Relaxed structures from a DFT study of CCHCHCHC adsorbed on Si-terminated hexagonal MoSi2(10-11)

They can include metastable forms and reference structures, such as a clean host or a free molecule. Learned potentials proposed many of the starting structures, and made any amorphous part.

A slab (C5H3Mo18Si42), relaxed in rev-vdW-DF2 with the first 27 atoms held:
68
Lattice="10.3614 0 0 -1.1248 10.3002 0 0 0 22.5" pbc="T T F"
Si 4.466 0.665 6
Si 9.451 2.389 6.018
Si 7.545 4.098 6
Si 2.169 5.822 6.018
Si 0.262 7.532 6
Si 5.248 9.255 6.018
Si 1.502 1.751 6.596
Si 4.58 5.184 6.596
Si 7.659 8.617 6.596
Si 7.383 1.099 7.139
Mo 5.476 2.832 7.148
Si 0.1 4.532 7.139
Mo 8.555 6.265 7.148
Si 3.179 7.965 7.139
Mo 1.273 9.699 7.148
Mo 9.818 0.487 7.717
Mo 2.536 3.92 7.717
Mo 5.614 7.354 7.717
Si 3.408 1.566 8.296
Mo 8.417 3.292 8.287
Si 6.487 4.999 8.296
Mo 1.134 6.726 8.287
Si -0.796 8.433 8.296
Mo 4.213 10.159 8.287
Si 0.491 2.657 8.839
Si 3.57 6.09 8.839
Si 6.649 9.524 8.839
Si 7.544 7.241 9.349
Si 1.393 0.369 9.366
Si 6.374 2.109 9.422
Si 4.468 3.803 9.366
Si 2.156 8.964 9.418
Si 9.438 5.532 9.458
Si 8.788 1.483 10.077
Si 1.462 4.911 10.096
Si 4.577 8.347 10.064
Mo 2.344 2.541 10.499
Mo 5.415 5.985 10.491
Mo 8.517 9.425 10.502
Si 4.291 0.83 10.553
Si 7.381 4.29 10.596
Si 0.047 7.663 10.559
Mo 6.718 0.199 11.177
Mo 9.78 3.602 11.224
Mo 2.497 7.059 11.169
Mo 5.266 3.04 11.598
Mo 8.283 6.508 11.599
Mo 1.076 9.909 11.592
Si 0.328 1.257 11.818
Si 3.433 4.76 11.823
Si 6.432 8.141 11.838
Si 7.652 2.403 12.21
Si 3.48 9.279 12.208
Si 0.535 6.142 12.564
Si 6.223 5.135 12.811
Si 7.607 10.282 12.825
Si 3.356 1.59 12.864
Si 1.781 3.331 12.896
Si 4.573 6.901 12.866
Si -0.838 8.873 12.933
C 0.314 4.41 13.231
C 9.522 7.063 13.438
C 9.79 4.182 14.348
C 8.689 6.41 14.37
H 9.819 3.186 14.81
C 8.889 5.086 14.862
H 7.906 7.003 14.86
H 8.225 4.751 15.662

A slab (C5H3Mo18Si42), relaxed in rev-vdW-DF2 with the first 27 atoms held:
68
Lattice="10.3614 0 0 -1.1248 10.3002 0 0 0 22.5" pbc="T T F"
Si 4.466 0.665 6
Si 9.451 2.389 6.018
Si 7.545 4.098 6
Si 2.169 5.822 6.018
Si 0.262 7.532 6
Si 5.248 9.255 6.018
Si 1.502 1.751 6.596
Si 4.58 5.184 6.596
Si 7.659 8.617 6.596
Si 7.383 1.099 7.139
Mo 5.476 2.832 7.148
Si 0.1 4.532 7.139
Mo 8.555 6.265 7.148
Si 3.179 7.965 7.139
Mo 1.273 9.699 7.148
Mo 9.818 0.487 7.717
Mo 2.536 3.92 7.717
Mo 5.614 7.354 7.717
Si 3.408 1.566 8.296
Mo 8.417 3.292 8.287
Si 6.487 4.999 8.296
Mo 1.134 6.726 8.287
Si -0.796 8.433 8.296
Mo 4.213 10.159 8.287
Si 0.491 2.657 8.839
Si 3.57 6.09 8.839
Si 6.649 9.524 8.839
Si 1.387 0.376 9.367
Si 6.366 2.1 9.422
Si 4.468 3.804 9.369
Si 9.441 5.54 9.419
Si 7.543 7.241 9.366
Si 2.151 8.962 9.43
Si 8.777 1.479 10.074
Si 1.475 4.91 10.078
Si 4.569 8.34 10.057
Mo 2.35 2.55 10.531
Mo 5.415 5.992 10.482
Mo 8.506 9.419 10.478
Si 4.266 0.798 10.574
Si 7.354 4.279 10.574
Si 0.078 7.701 10.575
Mo 6.727 0.197 11.146
Mo 9.762 3.656 11.166
Mo 2.511 7.044 11.188
Mo 5.265 3.056 11.6
Mo 8.331 6.493 11.593
Mo 1.028 9.87 11.601
Si 0.301 1.277 11.807
Si 3.377 4.685 11.801
Si 6.457 8.148 11.844
Si 7.661 2.413 12.208
Si 0.359 5.88 12.258
Si 3.483 9.257 12.314
Si 8.814 0.033 12.832
Si 1.361 3.575 12.792
Si 6.322 5.173 12.828
Si 4.572 6.871 12.846
Si 9.318 8.557 12.828
Si 3.574 1.822 13.039
C 2.414 10.288 13.463
C 2.094 2.437 14.02
C 1.618 9.857 14.557
H 1.681 8.797 14.838
C 1.582 1.702 15.082
C 1.926 0.368 15.364
H 0.768 2.132 15.68
H 0.285 10.18 16.193
